Relaxed surfaces of SrNiO3 (Pm-3m)

Miller indices refer to the conventional cell with roughly a = 3.9 Å. A slab's termination, or an adsorbate's site, needn't be the most stable one. Unless it was free, the lattice is the bulk crystal's, which may come from another functional.

A (211) slab (6 Ni, 18 O and 6 Sr atoms, net moment 5.5 μB), relaxed in RPBE with the first 15 atoms held:
30
Lattice="5.4993 0 0 0 6.7353 0 0 0 24.1314" pbc="T T F"
O 1.375 0 10.081
O 4.124 0 10.081
Sr 0 2.245 10.875
O 2.75 2.245 10.875
Ni 0 5.613 10.875
O 1.375 4.49 11.669
O 4.124 4.49 11.669
O 0 0 12.463
Sr 2.75 0 12.463
Ni 2.75 3.368 12.463
O 1.375 2.245 13.256
O 4.124 2.245 13.256
Ni 0 1.123 14.05
Sr 0 4.49 14.05
O 2.75 4.49 14.05
O 2.75 6.392 7.762
Sr 0 6.661 7.836
O 1.471 2.072 8.074
O 4.029 2.072 8.074
Ni 0 3.006 8.152
Ni 2.75 0.955 9.102
O 0 4.54 9.067
Sr 2.75 4.514 9.486
O 1.341 0.034 15.032
O 4.158 0.034 15.032
O 0 2.33 15.443
Sr 2.75 2.277 15.482
Ni 2.75 5.76 15.509
O 2.055 4.597 16.86
O 3.445 4.597 16.86

A (211) slab (6 Ni, 18 O and 6 Sr atoms, net moment 3.6 μB), relaxed in RPBE with the first 15 atoms held:
30
Lattice="5.4993 0 0 0 6.7353 0 0 0 24.1314" pbc="T T F"
O 2.75 6.392 6.512
Sr 0 6.661 6.586
O 1.471 2.072 6.824
O 4.029 2.072 6.824
Ni 0 3.006 6.902
O 0 4.54 7.817
Ni 2.75 0.955 7.852
Sr 2.75 4.514 8.236
O 1.375 0 8.831
O 4.124 0 8.831
Sr 0 2.245 9.625
O 2.75 2.245 9.625
Ni 0 5.613 9.625
O 1.375 4.49 10.419
O 4.124 4.49 10.419
Sr 2.75 0.106 11.112
O 0 6.726 11.082
Ni 2.75 3.469 11.303
O 1.389 2.217 11.99
O 4.111 2.217 11.99
Sr 0 4.734 12.704
O 2.75 4.531 12.855
Ni 0 1.466 13.029
O 1.31 0.179 13.736
O 4.189 0.179 13.736
Sr 2.75 2.552 14.32
O 0 2.705 14.321
Ni 2.75 6.109 14.414
O 2.057 4.938 15.719
O 3.443 4.938 15.719

A (211) slab (6 Ni, 18 O and 6 Sr atoms, net moment 4.5 μB), relaxed in RPBE with the first 15 atoms held:
30
Lattice="5.4993 0 0 0 6.7353 0 0 0 24.1314" pbc="T T F"
O 2.055 4.597 6.021
O 3.445 4.597 6.021
O 0 2.33 7.438
Sr 2.75 2.277 7.4
Ni 2.75 5.76 7.372
O 1.341 0.034 7.849
O 4.158 0.034 7.849
Ni 0 1.123 8.831
Sr 0 4.49 8.831
O 2.75 4.49 8.831
O 1.375 2.245 9.625
O 4.124 2.245 9.625
O 0 0 10.419
Sr 2.75 0 10.419
Ni 2.75 3.368 10.419
O 1.384 4.516 11.299
O 4.116 4.516 11.299
Sr 0 2.207 11.76
Ni 0 5.62 11.968
O 2.75 2.374 12.179
O 1.328 0.182 12.82
O 4.171 0.182 12.82
Sr 2.75 4.598 13.446
Ni 2.75 1.094 13.698
O 0 4.701 13.771
Ni 0 3.129 14.574
O 1.465 2.229 14.79
O 4.035 2.229 14.79
Sr 0 0.092 15.014
O 2.75 6.556 15.072

A (211) slab with O added as an adsorbate (12 Ni, 37 O and 12 Sr atoms, net moment 11.1 μB), relaxed in RPBE with the first 30 atoms held:
61
Lattice="5.4993 6.7353 0 -5.4993 6.7353 0 0 0 24.1314" pbc="T T F"
O -3.445 4.597 6.021
O -2.055 4.597 6.021
O 2.055 4.597 6.021
O 3.445 4.597 6.021
O 0 2.33 7.438
Ni -2.75 5.76 7.372
Ni 2.75 5.76 7.372
Sr -2.75 9.012 7.4
Sr 2.75 9.012 7.4
O 0 9.065 7.438
O -4.158 6.769 7.849
O -1.341 6.769 7.849
O 1.341 6.769 7.849
O 4.158 6.769 7.849
Ni 0 1.123 8.831
O -2.75 4.49 8.831
Sr 0 4.49 8.831
O 2.75 4.49 8.831
Ni 0 7.858 8.831
Sr 0 11.225 8.831
O -1.375 2.245 9.625
O 1.375 2.245 9.625
O -1.375 8.98 9.625
O 1.375 8.98 9.625
O 0 0 10.419
Ni -2.75 3.368 10.419
Ni 2.75 3.368 10.419
Sr -2.75 6.735 10.419
O 0 6.735 10.419
Sr 2.75 6.735 10.419
O -1.184 4.376 11.2
O 1.573 4.669 11.274
O -1.179 11.098 11.251
O 1.57 11.389 11.328
Sr -0.019 8.869 11.768
Sr -0.017 2.2 11.877
Ni 0.061 5.588 12.002
O 2.637 9.034 12.047
Ni 0.056 12.328 12.006
O -2.772 9.068 12.134
O -1.486 6.717 12.625
O 4.003 6.728 12.671
O -4.27 6.955 12.896
O 1.19 6.936 12.97
Sr -2.585 4.458 13.463
Sr 2.8 4.497 13.475
O 0.139 4.592 13.657
Ni -2.697 7.762 13.665
Ni 2.765 7.765 13.709
O 0.068 11.368 13.805
O -1.245 2.212 14.326
Ni 0.137 9.764 14.551
O -1.316 8.825 14.682
O 1.541 2.222 14.767
O 1.61 8.909 14.836
Sr 0.023 0.108 15.028
Ni 0.101 3.268 15.043
O -2.694 6.504 15.015
O 2.868 6.53 15.071
Sr 0.034 6.587 15.197
O -0.084 4.296 16.398

A (211) slab with O added as an adsorbate (12 Ni, 37 O and 12 Sr atoms, net moment 8.3 μB), relaxed in RPBE with the first 30 atoms held:
61
Lattice="5.4993 6.7353 0 -5.4993 6.7353 0 0 0 24.1314" pbc="T T F"
O -2.75 6.392 6.512
O 2.75 6.392 6.512
Sr 0 6.661 6.586
Sr 0 13.396 6.586
O -1.471 2.072 6.824
O 1.471 2.072 6.824
O -1.471 8.808 6.824
O 1.471 8.808 6.824
Ni 0 3.006 6.902
Ni 0 9.741 6.902
O 0 4.54 7.817
O 0 11.276 7.817
Ni -2.75 7.69 7.852
Ni 2.75 7.69 7.852
Sr -2.75 4.514 8.236
Sr 2.75 4.514 8.236
O -4.124 6.735 8.831
O -1.375 6.735 8.831
O 1.375 6.735 8.831
O 4.124 6.735 8.831
Sr 0 2.245 9.625
Ni 0 5.613 9.625
O -2.75 8.98 9.625
Sr 0 8.98 9.625
O 2.75 8.98 9.625
Ni 0 12.348 9.625
O -1.375 4.49 10.419
O 1.375 4.49 10.419
O -1.375 11.225 10.419
O 1.375 11.225 10.419
Sr 2.772 6.782 11.048
O 5.417 6.719 11.137
Sr -2.797 6.792 11.055
Ni -2.714 3.399 11.247
Ni -2.732 10.085 11.223
O -0.139 6.632 11.302
O 1.322 8.967 11.709
O 1.211 2.275 11.847
O -1.5 2.082 12.093
O -1.488 8.766 12.088
Sr 0.022 4.434 12.69
Ni 0.161 8.012 12.709
Sr 0 11.261 12.65
Ni 0.031 1.164 12.892
O 2.792 4.284 12.9
O -2.681 4.338 13.079
O -3.866 6.872 13.367
O 1.39 6.787 13.57
O 4.307 6.641 13.811
O 0.117 9.081 14.137
Ni 2.767 5.744 14.176
O 0.048 2.337 14.277
Sr 2.844 8.897 14.323
Sr -2.743 8.959 14.339
Ni -3.095 5.6 14.485
O -1.402 6.436 14.686
O 1.061 11.497 15.443
O 1.897 4.708 15.55
O 3.265 4.681 15.679
O -2.262 6.807 15.72
O -3.331 4.158 15.921

A (211) slab with O added as an adsorbate (12 Ni, 37 O and 12 Sr atoms, net moment 8.8 μB), relaxed in RPBE with the first 30 atoms held:
61
Lattice="5.4993 6.7353 0 -5.4993 6.7353 0 0 0 24.1314" pbc="T T F"
O -3.445 4.597 6.021
O -2.055 4.597 6.021
O 2.055 4.597 6.021
O 3.445 4.597 6.021
O 0 2.33 7.438
Ni -2.75 5.76 7.372
Ni 2.75 5.76 7.372
Sr -2.75 9.012 7.4
Sr 2.75 9.012 7.4
O 0 9.065 7.438
O -4.158 6.769 7.849
O -1.341 6.769 7.849
O 1.341 6.769 7.849
O 4.158 6.769 7.849
Ni 0 1.123 8.831
O -2.75 4.49 8.831
Sr 0 4.49 8.831
O 2.75 4.49 8.831
Ni 0 7.858 8.831
Sr 0 11.225 8.831
O -1.375 2.245 9.625
O 1.375 2.245 9.625
O -1.375 8.98 9.625
O 1.375 8.98 9.625
O 0 0 10.419
Ni -2.75 3.368 10.419
Ni 2.75 3.368 10.419
Sr -2.75 6.735 10.419
O 0 6.735 10.419
Sr 2.75 6.735 10.419
O -1.26 4.388 11.315
O 1.512 4.607 11.28
O -1.244 11.097 11.277
O 1.513 11.338 11.305
Sr -0.04 2.151 11.767
Sr 0.051 8.913 11.756
Ni 0.025 5.606 11.999
Ni 0.024 12.33 11.993
O -2.822 8.978 12.106
O 2.704 9.06 12.161
O 4.117 6.807 12.756
O 1.259 6.911 12.878
O -1.432 6.632 13.078
O -4.141 6.696 13.135
Sr 2.797 4.557 13.4
Sr -2.72 4.443 13.469
Ni -2.748 7.87 13.615
Ni 2.751 7.787 13.678
O 0.126 4.596 13.817
O -0.043 11.322 13.822
Ni 0.102 3.004 14.593
Ni -0.015 9.73 14.598
O -1.433 2.179 14.705
O 1.525 2.02 14.829
O -1.467 8.77 14.752
O 1.513 8.922 14.787
O 2.769 6.472 15.091
Sr 0.253 6.7 15.127
Sr 5.262 6.709 15.096
O -3.03 5.597 16.153
O -1.97 5.912 16.812

A (211) slab (12 Ni, 36 O and 12 Sr atoms, net moment 8.8 μB), relaxed in RPBE with the first 30 atoms held:
60
Lattice="5.4993 6.7353 0 -5.4993 6.7353 0 0 0 24.1314" pbc="T T F"
O -3.445 4.597 6.021
O -2.055 4.597 6.021
O 2.055 4.597 6.021
O 3.445 4.597 6.021
O 0 2.33 7.438
Ni -2.75 5.76 7.372
Ni 2.75 5.76 7.372
Sr -2.75 9.012 7.4
Sr 2.75 9.012 7.4
O 0 9.065 7.438
O -4.158 6.769 7.849
O -1.341 6.769 7.849
O 1.341 6.769 7.849
O 4.158 6.769 7.849
Ni 0 1.123 8.831
O -2.75 4.49 8.831
Sr 0 4.49 8.831
O 2.75 4.49 8.831
Ni 0 7.858 8.831
Sr 0 11.225 8.831
O -1.375 2.245 9.625
O 1.375 2.245 9.625
O -1.375 8.98 9.625
O 1.375 8.98 9.625
O 0 0 10.419
Ni -2.75 3.368 10.419
Ni 2.75 3.368 10.419
Sr -2.75 6.735 10.419
O 0 6.735 10.419
Sr 2.75 6.735 10.419
O -1.232 4.386 11.276
O 1.528 4.647 11.289
O -1.23 11.128 11.28
O 1.533 11.385 11.292
Sr -0.008 2.166 11.764
Sr -0.014 8.901 11.763
Ni 0.038 5.611 11.983
Ni 0.046 12.347 11.985
O -2.829 9.103 12.185
O 2.656 9.105 12.179
O -1.448 6.822 12.678
O 4.055 6.831 12.683
O -4.264 6.948 12.928
O 1.236 6.947 12.919
Sr -2.674 4.57 13.448
Sr 2.819 4.58 13.44
Ni -2.731 7.802 13.699
Ni 2.767 7.807 13.69
O 0.048 4.691 13.779
O 0.044 11.426 13.777
Ni 0.102 3.104 14.56
Ni 0.094 9.842 14.56
O -1.38 2.198 14.7
O -1.375 8.926 14.717
O 1.543 8.942 14.849
O 1.546 2.194 14.859
Sr 0.002 0.069 15.057
O -2.669 6.529 15.076
O 2.82 6.538 15.075
Sr 0.022 6.803 15.059

A (211) slab with O2H added as an adsorbate (1 H, 12 Ni, 38 O and 12 Sr atoms, net moment 6.4 μB), relaxed in RPBE with the first 30 atoms held:
63
Lattice="5.4993 6.7353 0 -5.4993 6.7353 0 0 0 24.1314" pbc="T T F"
O -3.445 4.597 6.021
O -2.055 4.597 6.021
O 2.055 4.597 6.021
O 3.445 4.597 6.021
O 0 2.33 7.438
Ni -2.75 5.76 7.372
Ni 2.75 5.76 7.372
Sr -2.75 9.012 7.4
Sr 2.75 9.012 7.4
O 0 9.065 7.438
O -4.158 6.769 7.849
O -1.341 6.769 7.849
O 1.341 6.769 7.849
O 4.158 6.769 7.849
Ni 0 1.123 8.831
O -2.75 4.49 8.831
Sr 0 4.49 8.831
O 2.75 4.49 8.831
Ni 0 7.858 8.831
Sr 0 11.225 8.831
O -1.375 2.245 9.625
O 1.375 2.245 9.625
O -1.375 8.98 9.625
O 1.375 8.98 9.625
O 0 0 10.419
Ni -2.75 3.368 10.419
Ni 2.75 3.368 10.419
Sr -2.75 6.735 10.419
O 0 6.735 10.419
Sr 2.75 6.735 10.419
O -1.212 4.347 11.301
O 1.538 4.633 11.298
O -1.218 11.083 11.298
O 1.542 11.401 11.298
Sr -0.017 2.126 11.787
Sr -0.008 8.884 11.764
Ni 0.041 5.613 11.984
Ni 0.042 12.342 12.002
O 2.614 9.072 12.143
O -2.872 9.013 12.255
O 4.002 6.769 12.688
O -1.536 6.642 12.82
O 1.182 6.943 12.924
O -4.304 6.875 13.099
Sr 2.807 4.551 13.428
Sr -2.685 4.461 13.451
Ni -2.743 7.813 13.701
Ni 2.734 7.8 13.653
O 0.108 4.655 13.807
O 0.01 11.394 13.807
O -1.397 2.217 14.624
Ni 0.139 3.066 14.591
Ni 0.054 9.802 14.563
O -1.386 8.84 14.702
O 1.545 8.953 14.814
O 1.555 2.102 14.961
O 2.758 6.515 15.089
Sr 0.204 6.754 15.145
Sr 5.243 6.771 15.121
O -2.461 6.342 15.315
O -3.305 6.434 16.448
H -3.169 8.325 16.599
O -2.913 7.621 17.258

A (211) slab with O2H added as an adsorbate (1 H, 12 Ni, 38 O and 12 Sr atoms, net moment 7.2 μB), relaxed in RPBE with the first 30 atoms held:
63
Lattice="5.4993 6.7353 0 -5.4993 6.7353 0 0 0 24.1314" pbc="T T F"
O -3.445 4.597 6.021
O -2.055 4.597 6.021
O 2.055 4.597 6.021
O 3.445 4.597 6.021
O 0 2.33 7.438
Ni -2.75 5.76 7.372
Ni 2.75 5.76 7.372
Sr -2.75 9.012 7.4
Sr 2.75 9.012 7.4
O 0 9.065 7.438
O -4.158 6.769 7.849
O -1.341 6.769 7.849
O 1.341 6.769 7.849
O 4.158 6.769 7.849
Ni 0 1.123 8.831
O -2.75 4.49 8.831
Sr 0 4.49 8.831
O 2.75 4.49 8.831
Ni 0 7.858 8.831
Sr 0 11.225 8.831
O -1.375 2.245 9.625
O 1.375 2.245 9.625
O -1.375 8.98 9.625
O 1.375 8.98 9.625
O 0 0 10.419
Ni -2.75 3.368 10.419
Ni 2.75 3.368 10.419
Sr -2.75 6.735 10.419
O 0 6.735 10.419
Sr 2.75 6.735 10.419
O -1.153 11.067 11.143
O -1.211 4.335 11.309
O 1.486 4.5 11.397
O 1.578 11.334 11.359
Sr 0.018 2.18 11.847
Sr -0.022 8.878 11.784
Ni 0.037 5.65 11.903
Ni 0.026 12.305 11.983
O 2.559 8.848 12.164
O -2.661 9.008 12.183
O 3.902 6.453 12.731
O -1.457 6.552 12.831
O -4.313 6.941 12.867
O 1.174 6.703 13.065
Sr -2.587 4.352 13.487
Sr 2.714 4.396 13.579
Ni -2.764 7.718 13.653
Ni 2.757 7.699 13.659
O 0.1 11.285 13.764
O -1.213 2.024 14.199
O 0.116 4.433 14.255
Ni 0.164 9.713 14.575
O -1.344 8.849 14.698
O 1.639 2.09 14.897
O 1.601 8.772 14.873
Ni 0.07 2.913 15.138
O -2.766 6.413 15.068
Sr -5.334 6.636 15.066
Sr -0.241 6.658 15.122
O 2.974 6.449 15.302
H 2.771 7.076 16.016
O -0.137 2.225 16.928
O -1.178 2.7 17.542

A (211) slab with O2H added as an adsorbate (1 H, 12 Ni, 38 O and 12 Sr atoms, net moment 9.5 μB), relaxed in RPBE with the first 30 atoms held:
63
Lattice="5.4993 6.7353 0 -5.4993 6.7353 0 0 0 24.1314" pbc="T T F"
O -3.445 4.597 6.021
O -2.055 4.597 6.021
O 2.055 4.597 6.021
O 3.445 4.597 6.021
O 0 2.33 7.438
Ni -2.75 5.76 7.372
Ni 2.75 5.76 7.372
Sr -2.75 9.012 7.4
Sr 2.75 9.012 7.4
O 0 9.065 7.438
O -4.158 6.769 7.849
O -1.341 6.769 7.849
O 1.341 6.769 7.849
O 4.158 6.769 7.849
Ni 0 1.123 8.831
O -2.75 4.49 8.831
Sr 0 4.49 8.831
O 2.75 4.49 8.831
Ni 0 7.858 8.831
Sr 0 11.225 8.831
O -1.375 2.245 9.625
O 1.375 2.245 9.625
O -1.375 8.98 9.625
O 1.375 8.98 9.625
O 0 0 10.419
Ni -2.75 3.368 10.419
Ni 2.75 3.368 10.419
Sr -2.75 6.735 10.419
O 0 6.735 10.419
Sr 2.75 6.735 10.419
O 1.196 4.384 11.226
O -1.548 4.641 11.316
O 1.22 11.096 11.273
O -1.553 11.39 11.3
Sr 0.003 2.175 11.831
Sr 0.02 8.892 11.771
Ni -0.046 5.607 11.988
Ni -0.059 12.338 11.986
O -2.656 9.095 12.107
O 2.854 9.105 12.332
O -4.014 6.77 12.635
O 1.469 6.817 12.577
O 4.254 6.914 12.94
O -1.232 6.965 12.966
Sr 2.593 4.52 13.457
Sr -2.823 4.62 13.472
Ni -2.782 7.832 13.617
Ni 2.66 7.746 13.716
O -0.001 4.734 13.77
O -0.038 11.402 13.785
O 1.091 2.262 14.366
Ni -0.148 9.817 14.55
O 1.26 8.819 14.725
Ni -0.275 3.244 14.837
O -1.671 9.019 14.785
Sr 0 0.08 15.062
O -1.597 2.017 15.071
O 2.541 6.475 15.061
O -2.91 6.675 15.053
Sr -0.21 6.739 15.215
O -1.14 4.348 16.085
H -2.167 2.819 16.366
O -2.025 3.646 16.958

A (211) slab with O2H added as an adsorbate (1 H, 12 Ni, 38 O and 12 Sr atoms, net moment 10.9 μB), relaxed in RPBE with the first 30 atoms held:
63
Lattice="5.4993 6.7353 0 -5.4993 6.7353 0 0 0 24.1314" pbc="T T F"
O -2.75 6.392 6.512
O 2.75 6.392 6.512
Sr 0 6.661 6.586
Sr 0 13.396 6.586
O -1.471 2.072 6.824
O 1.471 2.072 6.824
O -1.471 8.808 6.824
O 1.471 8.808 6.824
Ni 0 3.006 6.902
Ni 0 9.741 6.902
O 0 4.54 7.817
O 0 11.276 7.817
Ni -2.75 7.69 7.852
Ni 2.75 7.69 7.852
Sr -2.75 4.514 8.236
Sr 2.75 4.514 8.236
O -4.124 6.735 8.831
O -1.375 6.735 8.831
O 1.375 6.735 8.831
O 4.124 6.735 8.831
Sr 0 2.245 9.625
Ni 0 5.613 9.625
O -2.75 8.98 9.625
Sr 0 8.98 9.625
O 2.75 8.98 9.625
Ni 0 12.348 9.625
O -1.375 4.49 10.419
O 1.375 4.49 10.419
O -1.375 11.225 10.419
O 1.375 11.225 10.419
Sr 2.724 6.836 11.046
O -0.086 6.721 11.141
Sr -2.756 6.79 11.075
Ni -2.731 3.368 11.208
Ni -2.735 10.075 11.223
O 5.456 6.692 11.323
O 1.196 9.04 11.846
O 1.139 2.417 11.872
O -1.539 8.811 12.069
O -1.551 2.109 12.176
Sr 0.033 11.216 12.637
Sr -0.005 4.549 12.672
Ni 0.041 1.16 12.828
O -2.771 4.397 12.869
Ni 0.038 7.918 12.884
O 2.856 4.319 13.045
O 1.571 6.883 13.384
O -3.855 7.076 13.589
O -1.14 6.657 13.888
O 4.369 6.704 13.903
Ni 2.857 5.809 14.133
Ni -2.725 5.798 14.212
O 0.054 9.129 14.257
Sr 2.615 9.085 14.296
O 0.043 2.404 14.394
Sr -2.478 8.976 14.392
H 0.035 1.788 15.145
O -3.69 4.749 15.503
O -2.311 4.72 15.708
O 2.053 5.216 15.674
O 2.638 4.179 16.236
O 2.923 8.269 17.481
O 3.854 7.821 18.141

A (211) slab (5 Ni, 15 O and 5 Sr atoms, net moment 4 μB), relaxed in RPBE with the first 10 atoms held:
25
Lattice="5.4993 0 0 0 6.7353 0 0 0 22.5438" pbc="T T F"
O 1.375 0 10.081
O 4.124 0 10.081
Sr 0 2.245 10.875
O 2.75 2.245 10.875
Ni 0 5.613 10.875
O 1.375 4.49 11.669
O 4.124 4.49 11.669
O 0 0 12.463
Sr 2.75 0 12.463
Ni 2.75 3.368 12.463
O 2.743 6.391 7.759
Sr 0 6.634 7.831
O 4.011 2.047 8.06
O 1.472 2.055 8.064
Ni 5.489 2.965 8.115
O 5.498 4.499 9.007
Ni 2.746 0.957 9.092
Sr 2.749 4.52 9.467
O 4.332 2.452 13.279
O 1.588 2.15 13.489
Ni 0.048 1.305 13.936
Sr 0.026 4.575 13.911
O 2.729 4.564 13.865
O 4.697 0.194 15.199
O 0.584 0.13 15.339

A (211) slab (5 Ni, 15 O and 5 Sr atoms, net moment 3.6 μB), relaxed in RPBE with the first 13 atoms held:
25
Lattice="5.4993 0 0 0 6.7353 0 0 0 22.5438" pbc="T T F"
O 2.743 6.391 6.509
Sr 0 6.634 6.581
O 4.011 2.047 6.81
O 1.472 2.055 6.814
Ni 5.489 2.965 6.865
Ni 2.746 0.957 7.842
O 5.498 4.499 7.757
Sr 2.749 4.52 8.217
O 1.375 0 8.831
O 4.124 0 8.831
Sr 0 2.245 9.625
O 2.75 2.245 9.625
Ni 0 5.613 9.625
O 4.14 4.434 10.243
O 1.281 4.309 10.334
Sr 2.791 0.122 11.086
O 0.028 6.706 11.2
Ni 2.74 3.447 11.252
O 4.351 2.482 12.014
O 1.622 2.189 12.27
O 2.747 4.718 12.549
Sr 0.034 4.622 12.643
Ni 0.075 1.364 12.715
O 4.715 0.274 13.971
O 0.594 0.167 14.105

A (211) slab with O added as an adsorbate (5 Ni, 16 O and 5 Sr atoms, net moment 0.9 μB), relaxed in RPBE with the first 12 atoms held:
26
Lattice="5.4993 0 0 0 6.7353 0 0 0 22.5438" pbc="T T F"
O 0.584 0.13 5.955
O 4.697 0.194 6.095
Ni 0.048 1.305 7.358
Sr 0.026 4.575 7.383
O 2.729 4.564 7.429
O 1.588 2.15 7.805
O 4.332 2.452 8.015
O 0 0 8.831
Sr 2.75 0 8.831
Ni 2.75 3.368 8.831
O 1.375 4.49 9.625
O 4.124 4.49 9.625
Sr 0.022 2.193 10.236
Ni 5.478 5.641 10.418
O 2.615 2.218 10.514
O 4.283 0.137 11.406
O 1.484 6.577 11.439
Sr 2.753 4.427 11.812
Ni 2.758 1.099 12.094
O 5.417 4.535 12.239
Ni 5.455 2.991 13.064
O 1.423 2.085 13.178
O 3.926 2.211 13.179
Sr 0.087 6.643 13.533
O 2.936 0.031 13.949
O 2.379 5.531 14.162

A (211) slab with Cl added as an adsorbate (1 Cl, 5 Ni, 15 O and 5 Sr atoms, net moment 5 μB), relaxed in RPBE with the first 12 atoms held:
26
Lattice="5.4993 0 0 0 6.7353 0 0 0 22.5438" pbc="T T F"
O 0.584 0.13 5.955
O 4.697 0.194 6.095
Ni 0.048 1.305 7.358
Sr 0.026 4.575 7.383
O 2.729 4.564 7.429
O 1.588 2.15 7.805
O 4.332 2.452 8.015
O 0 0 8.831
Sr 2.75 0 8.831
Ni 2.75 3.368 8.831
O 1.375 4.49 9.625
O 4.124 4.49 9.625
Sr 5.478 2.236 10.35
O 2.654 2.275 10.417
Ni 0.006 5.666 10.48
O 3.954 6.71 11.03
O 1.186 0.191 11.339
Sr 2.793 4.491 11.88
Ni 2.798 1.052 12.118
O 0.052 4.631 12.193
O 4.278 2.148 12.723
O 1.614 2.243 13.17
Ni 0.106 3.187 13.387
O 2.866 6.557 13.45
Sr 0.068 6.721 13.607
Cl 5.468 4.208 15.374

A (211) slab with Cl added as an adsorbate (1 Cl, 5 Ni, 15 O and 5 Sr atoms, net moment 2.6 μB), relaxed in RPBE with the first 13 atoms held:
26
Lattice="5.4993 0 0 0 6.7353 0 0 0 22.5438" pbc="T T F"
O 2.743 6.391 6.509
Sr 0 6.634 6.581
O 4.011 2.047 6.81
O 1.472 2.055 6.814
Ni 5.489 2.965 6.865
Ni 2.746 0.957 7.842
O 5.498 4.499 7.757
Sr 2.749 4.52 8.217
O 1.375 0 8.831
O 4.124 0 8.831
Sr 0 2.245 9.625
O 2.75 2.245 9.625
Ni 0 5.613 9.625
O 1.213 4.301 10.445
O 3.953 4.665 10.414
Sr 2.763 0.13 11.046
Ni 2.741 3.34 11.203
O 0.067 6.734 11.2
O 4.363 2.536 11.956
O 1.622 2.169 12.262
Sr 5.472 4.657 12.646
Ni 0.047 1.354 12.667
O 2.696 4.687 12.79
O 4.623 0.264 13.897
O 0.501 0.236 14.113
Cl 2.72 4.139 14.414

A (211) slab (5 Ni, 15 O and 5 Sr atoms, net moment 4.2 μB), relaxed in RPBE with the first 12 atoms held:
25
Lattice="5.4993 0 0 0 6.7353 0 0 0 22.5438" pbc="T T F"
O 0.584 0.13 5.955
O 4.697 0.194 6.095
Ni 0.048 1.305 7.358
Sr 0.026 4.575 7.383
O 2.729 4.564 7.429
O 1.588 2.15 7.805
O 4.332 2.452 8.015
O 0 0 8.831
Sr 2.75 0 8.831
Ni 2.75 3.368 8.831
O 1.375 4.49 9.625
O 4.124 4.49 9.625
Sr 0.053 2.187 10.229
Ni 5.469 5.644 10.432
O 2.752 2.305 10.49
O 1.441 0.05 11.122
O 4.258 0.183 11.269
Sr 2.724 4.555 11.826
Ni 2.742 1.045 12.143
O 5.483 4.648 12.23
Ni 5.434 3.066 13.017
O 1.417 2.153 13.131
O 3.964 2.161 13.227
Sr 0.008 0.027 13.455
O 2.709 6.485 13.484
